Relaxed structures: F-43m InSb(110) on Pnma YScO3(001)

3 cells of InSb(110) on 2 of YScO3(001), with [1-1-2] along [010]; the film is strained by +1.1% and −1.3% in the plane and +0.3% along its normal. The learned potential PET-MAD placed the film on the substrate, for up to three pairs of terminations. DFT then relaxed up to 6 Å on each side of the interface, with the rest of the substrate held and the rest of the film rigid, and the same atoms of each slab alone.

The strained slab of F-43m InSb(110) alone (30 In and 30 Sb atoms), relaxed in r2SCAN+rVV10:
60
Lattice="0 7.8883 0 -11.4296 0 0 0 0 34.56" pbc="T T F"
Sb -2.944 2.407 6.612
Sb -6.753 5.037 6.612
Sb -10.563 7.667 6.612
In -5.625 2.605 7.423
In -9.434 5.235 7.423
In -1.815 7.864 7.424
In -9.734 0.855 9.119
In -2.115 3.484 9.119
In -5.925 6.113 9.119
Sb -6.891 0.875 9.21
Sb -10.701 3.504 9.21
Sb -3.083 6.134 9.211
In -5.898 2.212 11.491
Sb -3.059 2.229 11.492
In -9.708 4.841 11.491
Sb -6.869 4.858 11.492
Sb -10.679 7.488 11.492
In -2.088 7.471 11.491
In -9.708 0.897 13.806
Sb -6.869 0.914 13.807
Sb -10.679 3.543 13.807
In -2.088 3.527 13.806
In -5.898 6.156 13.806
Sb -3.059 6.173 13.807
In -5.898 2.212 16.121
Sb -3.059 2.229 16.122
In -9.708 4.841 16.121
Sb -6.869 4.858 16.122
Sb -10.679 7.488 16.122
In -2.088 7.471 16.121
In -9.708 0.897 18.436
Sb -6.869 0.914 18.437
Sb -10.679 3.543 18.437
In -2.088 3.527 18.436
In -5.898 6.156 18.436
Sb -3.059 6.173 18.437
In -5.898 2.212 20.751
Sb -3.059 2.229 20.752
In -9.708 4.841 20.751
Sb -6.869 4.858 20.752
Sb -10.679 7.488 20.752
In -2.088 7.471 20.751
In -9.708 0.897 23.066
Sb -6.869 0.914 23.067
Sb -10.679 3.543 23.067
In -2.088 3.527 23.066
In -5.898 6.156 23.066
Sb -3.059 6.173 23.067
Sb -3.082 2.19 25.35
Sb -6.892 4.819 25.35
Sb -10.702 7.449 25.35
In -5.926 2.168 25.44
In -9.735 4.798 25.44
In -2.116 7.427 25.44
In -9.435 1.289 27.136
In -1.815 3.918 27.136
In -5.625 6.548 27.136
Sb -6.754 1.09 27.948
Sb -10.564 3.72 27.948
Sb -2.944 6.349 27.948
